Relaxed surfaces of InSc3O10Ba6S4Cu4 (Amm2)

Miller indices refer to the conventional cell with roughly a = 5.9 Å, b = 5.9 Å, c = 27.2 Å. A slab's termination, or an adsorbate's site, needn't be the most stable one. Unless it was free, the lattice is the bulk crystal's, which may come from another functional.

A (115) slab (24 Ba, 16 Cu, 4 In, 40 O, 16 S and 12 Sc atoms), relaxed in r2SCAN with the first 38 atoms held:
112
Lattice="8.2996 0 0 -2.0749 17.148 0 0 0 29.0162" pbc="T T F"
O 6.225 2.627 12.63
O 2.075 2.67 12.573
S 0 9.791 12.816
S 4.15 9.792 12.817
O 0 16.683 12.841
S 2.075 6.509 12.929
S 6.225 6.51 12.929
O 4.15 16.71 12.862
O 0 13.643 13.142
O 4.15 13.648 13.136
Ba 0 4.022 13.645
Ba 4.15 4.022 13.645
Cu 0.003 7.528 13.703
Cu 4.147 7.528 13.703
Sc 6.225 1.144 14.064
In 2.075 1.204 14.11
O -0.036 1.393 14.253
O 4.185 1.393 14.253
Ba 2.075 15.446 14.508
Ba 6.225 15.447 14.508
O 2.071 12.39 14.791
O 6.228 12.39 14.792
Sc 0 12.617 14.964
Sc 4.15 12.616 14.963
Cu 2.075 6.274 15.353
Cu 6.225 6.271 15.357
Ba 2.075 9.776 15.411
Ba 6.225 9.775 15.411
O 2.075 0.116 15.934
O 6.225 0.159 15.877
S 0 7.281 16.121
S 4.15 7.28 16.121
O 4.15 14.172 16.145
S 2.075 3.999 16.233
S 6.225 3.998 16.233
O 0 14.199 16.166
O 0 11.137 16.441
O 4.15 11.133 16.446
O 4.145 0.107 8.042
O 0.009 0.264 7.956
Ba -0.019 3.582 8.256
Sc 2.093 0.403 8.469
Sc 6.209 0.39 8.468
Ba 2.067 14.679 8.844
Ba 6.234 14.689 8.839
O 1.851 5.032 9.242
O 6.466 5.089 9.186
Cu 2.248 11.126 9.268
Cu 6.119 11.146 9.268
S 4.16 12.378 9.379
S -0.006 12.288 9.474
O 1.995 1.942 9.629
O 6.311 1.9 9.633
Ba 4.145 6.285 9.564
S 2.05 8.929 9.636
S 6.242 8.931 9.638
O 4.172 16.036 9.726
O -0.021 16.057 9.734
Ba 0.007 6.635 10.348
Cu 4.153 9.613 10.327
Cu 0.007 10.051 10.402
Sc 2.112 3.681 10.703
In 6.188 3.736 10.767
O 0.032 3.758 10.95
O 4.11 3.962 10.955
Ba 0.011 0.96 11.33
Ba 4.147 0.955 11.285
O 2.079 14.9 11.433
O 6.221 14.872 11.436
Sc -0.004 15.092 11.68
Sc 4.154 15.095 11.676
Cu 2.374 8.553 11.922
Cu 5.934 8.558 11.925
Ba 2.071 12.193 12.13
Ba 6.229 12.19 12.132
Ba -0.001 1.596 16.918
Ba 4.15 1.6 16.917
Cu 4.493 5.256 17.15
Cu -0.355 5.265 17.158
Sc 0.003 15.807 17.368
In 4.145 15.854 17.42
O 2.045 16.049 17.637
O 6.251 16.011 17.637
Ba 2.073 12.78 17.697
Ba 6.23 12.791 17.732
O 6.219 9.825 18.094
O 2.08 10.01 18.087
Sc -0.041 10.071 18.302
Sc 4.186 10.088 18.318
Cu 2.07 3.75 18.627
Ba 2.077 7.152 18.678
Cu 6.222 4.157 18.778
O 0.017 14.955 19.32
S 0.022 4.853 19.419
S 4.124 4.851 19.417
O 0.11 11.768 19.379
O 4.07 11.826 19.41
O 4.124 14.842 19.385
Ba 6.218 7.511 19.481
S 2.073 1.513 19.603
S 6.219 1.411 19.664
Cu -0.123 2.643 19.789
Cu 4.255 2.637 19.789
O 0.219 8.717 19.766
O 3.923 8.743 19.781
Ba 2.051 16.25 20.234
Ba 6.241 16.253 20.232
Sc 4.161 13.325 20.602
In -0.022 13.351 20.652
Ba 2.043 10.167 20.775
O 2.092 13.438 21.141
O 6.203 13.624 21.068

A (110) slab (30 Ba, 20 Cu, 5 In, 50 O, 20 S and 15 Sc atoms), relaxed in r2SCAN with the first 28 atoms held:
140
Lattice="8.2996 0 0 0 27.3073 0 0 0 24.1708" pbc="T T F"
O 4.15 25.022 12.05
Ba 2.075 0.024 12.085
Ba 6.225 0.025 12.085
O 0 2.287 12.089
O 4.15 2.287 12.082
Ba 2.075 3.993 12.085
Ba 6.225 3.994 12.085
Cu 0.003 6.816 12.085
Cu 4.147 6.816 12.086
S 2.075 8.096 12.085
S 6.225 8.095 12.085
O 0.036 11.368 12.085
O 4.114 11.368 12.085
In 6.225 11.605 12.085
Sc 2.075 11.681 12.085
O 2.075 13.668 12.085
O 6.225 13.702 12.085
Sc 2.075 15.655 12.085
Sc 6.225 15.656 12.085
O 0.004 15.94 12.085
O 4.146 15.94 12.085
S 2.075 19.205 12.085
S 6.225 19.203 12.085
Cu 0 20.47 12.088
Cu 4.15 20.47 12.083
Ba 2.075 23.296 12.085
Ba 6.225 23.297 12.085
O 0 25.022 12.121
O 4.161 11.388 7.845
O 8.288 11.386 7.844
O 0 25.052 7.842
O 4.151 2.335 7.934
O 8.299 2.291 7.93
Ba 2.074 3.908 7.927
Ba 6.226 3.918 7.93
In 2.074 11.676 7.934
O 4.161 15.939 7.928
O 8.289 15.941 7.927
Ba 2.084 23.386 7.908
Ba 6.214 23.384 7.908
O 4.148 24.951 7.922
S 6.228 7.65 7.967
S 2.074 7.674 7.981
Sc 6.225 11.735 7.977
Sc 2.074 15.611 8.015
Sc 6.226 15.591 8.025
S 2.074 19.651 7.964
S 6.229 19.664 7.961
Ba 2.034 0.006 8.176
Ba 6.265 0.011 8.174
O 2.074 13.713 8.213
O 6.226 13.651 8.202
Cu 4.148 6.844 8.449
Cu 0.005 20.469 8.449
Cu 4.15 20.459 8.439
Cu 0.004 6.836 8.459
O 4.152 0.007 9.943
Ba 0.022 9.651 9.889
Ba 4.128 9.654 9.89
O 6.226 11.309 9.914
Ba 4.152 17.645 9.903
Ba -0.001 17.651 9.901
O 2.111 25.119 9.938
O 6.188 25.115 9.938
O 8.297 0.044 9.987
Sc 0 2.047 10.012
Sc 4.15 2.035 9.995
O 2.078 2.197 9.955
O 6.222 2.203 9.957
O 2.075 11.307 10.042
Ba 0.013 13.672 9.98
Ba 4.137 13.672 9.978
O 2.075 15.987 9.992
O 6.226 15.977 9.986
In 8.299 25.196 9.998
Sc 4.15 25.284 9.984
S 0.005 5.21 10.091
S 4.145 5.224 10.094
Cu 2.086 6.873 10.14
Cu 6.219 6.899 10.134
Cu 2.1 20.402 10.132
Cu 6.211 20.402 10.132
S 0 22.099 10.084
S 4.148 22.077 10.095
Cu 2.064 6.873 14.031
Cu 6.23 6.899 14.036
Cu 2.049 20.402 14.039
Cu 6.238 20.402 14.038
S 0.005 5.224 14.077
S 4.145 5.21 14.08
O 2.075 11.307 14.129
S 0.002 22.077 14.076
S 4.15 22.099 14.087
O 4.152 0.044 14.183
O 8.298 0.007 14.228
Sc 0 2.035 14.176
Sc 4.15 2.047 14.158
O 2.072 2.197 14.215
O 6.228 2.203 14.213
Ba 0.013 13.672 14.193
Ba 4.136 13.672 14.191
O 2.075 15.987 14.178
O 6.224 15.977 14.184
O 2.039 25.119 14.232
O 6.261 25.115 14.233
In 4.151 25.196 14.173
Sc 0 25.284 14.187
Ba 0.021 9.654 14.281
Ba 4.128 9.651 14.281
O 6.224 11.309 14.257
Ba 8.298 17.645 14.268
Ba 4.15 17.651 14.27
Cu 0.001 6.844 15.721
Cu 4.146 6.836 15.711
Cu -0.001 20.459 15.731
Cu 4.145 20.469 15.721
Ba 2.116 0.006 15.995
Ba 6.184 0.011 15.997
O 2.076 13.713 15.958
O 6.223 13.651 15.969
Sc 6.223 15.591 16.146
O -0.001 2.335 16.236
O 4.151 2.291 16.241
Ba 2.076 3.908 16.244
Ba 6.224 3.918 16.241
S 6.222 7.65 16.204
S 2.076 7.674 16.19
In 2.076 11.676 16.236
Sc 6.224 11.735 16.194
Sc 2.075 15.611 16.156
O 4.16 15.941 16.244
O 8.288 15.939 16.243
S 2.075 19.651 16.207
S 6.221 19.664 16.209
O 0.002 24.951 16.249
O 4.161 11.386 16.327
O 8.289 11.388 16.326
Ba 2.066 23.386 16.263
Ba 6.235 23.384 16.263
O 4.149 25.052 16.329

A (115) slab (24 Ba, 16 Cu, 4 In, 40 O, 16 S and 12 Sc atoms), relaxed in r2SCAN with the first 52 atoms held:
112
Lattice="8.2996 0 0 -2.0749 17.148 0 0 0 30.1025" pbc="T T F"
O 6.225 2.627 12.347
O 2.075 2.67 12.29
S 0 9.791 12.533
S 4.15 9.792 12.534
S 2.075 6.509 12.646
S 6.225 6.51 12.646
O 0 16.683 12.558
O 4.15 16.71 12.579
O 0 13.643 12.859
O 4.15 13.648 12.853
Ba 0 4.022 13.362
Ba 4.15 4.022 13.362
Cu 0.003 7.528 13.42
Cu 4.147 7.528 13.42
Sc 6.225 1.144 13.781
In 2.075 1.204 13.827
O -0.036 1.393 13.97
O 4.185 1.393 13.97
Ba 2.075 15.446 14.225
Ba 6.225 15.447 14.225
O 2.071 12.39 14.508
O 6.228 12.39 14.508
Sc 0 12.617 14.681
Sc 4.15 12.616 14.68
Cu 2.075 6.274 15.07
Cu 6.225 6.271 15.074
Ba 2.075 9.776 15.128
Ba 6.225 9.775 15.128
O 6.225 0.159 15.594
O 2.075 0.116 15.651
S 0 7.281 15.838
S 4.15 7.28 15.838
S 6.225 3.998 15.95
O 0 14.199 15.883
O 4.15 14.172 15.862
S 2.075 3.999 15.95
O 0 11.137 16.158
O 4.15 11.133 16.163
Ba 0 1.512 16.666
Ba 4.15 1.511 16.666
Cu -0.003 5.018 16.724
Cu 4.153 5.017 16.725
Sc 0 15.782 17.085
In 4.15 15.842 17.131
O 2.039 16.03 17.275
O 6.26 16.031 17.275
Ba 2.075 12.936 17.53
Ba 6.225 12.936 17.529
O 2.079 9.879 17.813
O 6.221 9.879 17.813
Sc 0 10.105 17.984
Sc 4.15 10.107 17.985
O 0.002 0.122 7.756
O 4.147 0.122 7.756
Sc 6.225 0.414 8.18
Sc 2.075 0.455 8.17
Ba 2.066 14.757 8.518
Ba 6.234 14.757 8.517
Cu 6.225 11.249 8.854
Cu 2.074 11.285 8.867
S -0.006 12.364 9.046
S 4.156 12.362 9.03
O 2.075 5.369 9.318
O 2.075 1.902 9.426
S 6.225 8.956 9.403
O 4.149 16.023 9.435
O 6.225 1.805 9.475
S 2.075 9.039 9.466
Cu -0.017 10.024 9.467
Cu 4.166 10.025 9.456
O 0 16.09 9.465
Ba 0.12 6.637 9.994
Ba 4.03 6.638 9.995
Sc 2.075 3.718 10.305
In 6.225 3.599 10.516
O -0.067 4.016 10.607
O 4.216 4.016 10.608
Ba 0.044 0.912 10.976
Ba 4.106 0.911 10.975
O 2.077 14.877 11.145
O 6.222 14.878 11.146
Sc 0 15.102 11.389
Sc 4.15 15.109 11.386
Cu 2.076 8.766 11.836
Cu 6.223 8.756 11.789
Ba 2.077 12.202 11.835
Ba 6.223 12.205 11.835
Cu 1.792 4.062 18.208
Ba 6.253 7.198 18.514
Ba 2.027 7.276 18.589
O 0.018 14.852 18.946
O 4.142 11.83 19.003
Cu 5.987 3.51 19.114
S 4.161 4.864 19.103
O 4.145 14.794 19.084
S -0.145 4.778 19.157
O 0.012 11.653 19.249
S 6.36 1.29 19.286
O -0.009 8.671 19.446
S 2.008 1.278 19.502
Cu 0.107 2.567 19.556
Cu 3.434 2.893 19.561
O 4.139 8.86 19.62
Ba 2.13 16.15 19.941
Ba 6.195 16.107 19.953
In 0.011 13.355 20.396
Sc 4.159 13.064 20.568
Ba 2.217 10.332 20.68
Ba 6.094 10.288 20.661
O 6.28 13.45 20.732
O 2.036 13.472 20.754
O 4.159 11.505 21.704

A (001) slab (6 Ba, 4 Cu, 1 In, 10 O, 4 S and 3 Sc atoms), relaxed in r2SCAN with the first 12 atoms held:
28
Lattice="5.8687 0 0 0 5.8687 0 0 0 29.4546" pbc="T T F"
Ba 2.934 0 12.003
Ba 0 2.934 12.004
O 1.47 1.47 13.71
O 4.399 1.47 13.71
O 1.47 4.399 13.71
O 4.399 4.399 13.71
Sc 0 0 13.994
Sc 2.934 2.934 13.995
O 0 0 15.948
Ba 2.934 0 15.972
Ba 0 2.934 15.973
O 2.934 2.934 15.982
S 0 2.934 7.783
Cu 1.251 1.683 9.26
Cu 4.618 1.683 9.26
Cu 1.251 4.186 9.26
Cu 4.618 4.186 9.26
S 0 0 10.347
S 2.934 2.934 10.346
Sc 2.934 2.934 17.908
In 0 0 18.169
O 1.517 1.517 18.294
O 4.352 1.517 18.294
O 1.517 4.352 18.294
O 4.352 4.352 18.294
Ba 2.934 0 19.966
Ba 0 2.934 19.966
S 0 0 21.023

A (113) slab (18 Ba, 12 Cu, 3 In, 30 O, 12 S and 9 Sc atoms), relaxed in r2SCAN with the first 30 atoms held:
84
Lattice="8.2996 0 0 2.0749 15.0056 0 0 0 27.1274" pbc="T T F"
Ba 4.15 7.237 11.676
Ba 8.3 7.237 11.676
S 2.075 13.177 12.104
S 6.225 13.176 12.103
O 4.146 4.318 12.625
O 8.303 4.318 12.625
O 6.225 9.353 12.602
Cu 4.153 14.341 12.634
Cu 8.297 14.341 12.634
Sc 2.075 4.578 12.744
Sc 6.225 4.576 12.743
O 2.075 9.324 12.666
Ba 4.15 10.908 13.35
Ba 8.3 10.909 13.35
O 2.075 6.385 13.568
O 6.225 6.354 13.554
Ba 4.15 1.905 13.805
Ba 8.3 1.904 13.805
Sc 2.075 8.193 14.392
In 6.225 8.262 14.423
O 2.075 3.458 14.51
O 6.225 3.455 14.516
O 4.114 8.478 14.522
O 8.335 8.478 14.522
Cu 2.075 13.479 14.525
Cu 6.224 13.482 14.52
S 4.15 14.633 15.048
S 8.3 14.632 15.047
Ba 4.15 5.516 15.452
Ba 8.3 5.515 15.451
Ba 4.134 9.224 8.203
S 0.066 0.21 8.501
S 4.081 0.206 8.498
O 4.159 6.032 8.613
O 8.294 5.851 8.736
O 6.01 10.926 8.839
O 2.307 10.965 8.769
Cu 6.223 0.527 8.888
Ba 8.285 12.165 8.882
Sc 2.05 6.204 9.055
Sc 6.249 6.213 9.057
Cu 2.072 0.772 9.464
Ba 4.162 12.655 9.518
O 2.148 7.934 9.869
O 6.155 7.967 9.869
Ba 4.154 3.444 10.023
Ba 8.294 3.436 10.02
O 2.1 5.063 10.646
O 6.2 5.07 10.647
In 2.033 9.949 10.61
Sc 6.264 9.877 10.575
O 4.179 10.039 10.745
O 8.257 10.277 10.713
Cu 6.636 14.904 10.718
Cu 9.955 14.895 10.715
S 6.22 1.525 11.459
S 2.084 1.6 11.538
S 6.218 11.185 15.622
S 2.079 11.294 15.692
O 8.294 2.537 16.432
O 4.155 2.743 16.394
Cu 3.738 12.917 16.445
Cu 8.723 12.917 16.442
Sc 2.032 2.883 16.544
O 2.095 7.797 16.48
Sc 6.263 2.902 16.557
O 6.194 7.708 16.572
Ba 4.123 9.37 17.131
Ba 8.321 9.368 17.139
O 2.173 4.753 17.252
O 6.155 4.816 17.277
Ba 4.154 0.144 17.609
Cu 6.227 12.019 17.697
Sc 6.243 6.541 18.122
Ba 8.294 0.64 18.241
In 2.047 6.575 18.165
O 2.285 1.835 18.281
O 6.009 1.862 18.289
Cu 2.077 12.262 18.27
O 8.281 6.904 18.484
O 4.156 6.688 18.604
S 4.22 12.57 18.657
S 8.234 12.58 18.652
Ba 4.117 3.539 18.934

A (111) slab (18 Ba, 12 Cu, 3 In, 30 O, 12 S and 9 Sc atoms), relaxed in r2SCAN with the first 28 atoms held:
84
Lattice="8.2996 0 0 -2.0749 13.8104 0 0 0 27.6167" pbc="T T F"
S 0 4.248 12.003
S 4.15 4.247 12.003
Cu 2.078 5.513 12.195
Cu 6.222 5.513 12.195
Ba 0 8.303 12.619
Ba 4.15 8.304 12.619
O 2.075 9.992 12.872
O 6.225 9.99 12.879
Ba 0 12.227 13.215
Ba 4.15 12.228 13.216
O 4.15 0.706 13.527
O 0 0.695 13.598
Ba 2.075 2.406 13.822
Ba 6.225 2.407 13.822
Cu 0 5.201 14.249
Cu 4.149 5.201 14.244
S 2.075 6.453 14.437
S 6.225 6.452 14.436
O -0.004 9.679 14.927
O 4.153 9.679 14.927
Sc 2.075 9.96 14.97
Sc 6.225 9.962 14.97
O 2.075 11.892 15.263
O 6.225 11.925 15.268
Sc 0 0.08 15.567
In 4.15 0.155 15.578
O 2.039 0.389 15.614
O 6.26 0.389 15.614
S 4.365 5.245 8.015
S 0.214 5.251 8.012
Ba 0.016 8.983 8.521
Ba 4.166 8.986 8.52
Cu 2.351 5.975 8.705
Cu 6.501 5.974 8.71
O 2.081 10.577 8.766
O 6.232 10.593 8.765
O 0.04 1.094 9.315
Ba -0.028 12.784 9.315
Ba 4.173 12.788 9.316
O 4.194 1.138 9.395
Ba 2.159 2.803 9.388
Ba 6.289 2.802 9.395
Cu 0.33 5.602 10.252
Cu 4.475 5.605 10.254
S 2.03 7.415 10.463
S 6.179 7.421 10.462
O 0.004 10.359 10.784
O 4.148 10.36 10.784
Sc 2.076 10.528 10.846
Sc 6.226 10.518 10.854
O 2.082 12.527 11.159
O 6.233 12.485 11.18
Sc 4.167 0.707 11.416
In 0.018 0.786 11.442
O 2.128 0.991 11.425
O 6.209 0.985 11.432
S -0.004 3.416 15.933
S 4.145 3.385 15.942
Cu 2.092 4.999 16.177
Cu 6.265 5.001 16.178
Ba 0.006 7.689 16.835
Ba 4.152 7.684 16.835
O 2.078 9.381 17.024
O 6.227 9.37 17.017
Ba -0.007 11.595 17.316
Ba 4.158 11.593 17.315
O 0.001 0.289 17.659
O 4.151 0.251 17.785
Cu 0.018 4.748 17.837
Cu 4.171 4.735 17.819
Ba 2.056 1.902 17.924
Ba 6.246 1.902 17.924
S 2.093 5.46 18.433
S 6.236 5.47 18.433
Sc 2.078 9.473 19.009
Sc 6.227 9.453 19.014
O 0.013 9.135 19.052
O 4.142 9.135 19.052
O 2.077 11.44 19.096
O 6.226 11.379 19.077
Sc 2.076 13.296 19.591
In 6.226 13.343 19.628
O 0.011 13.743 19.826
O 4.141 13.744 19.827
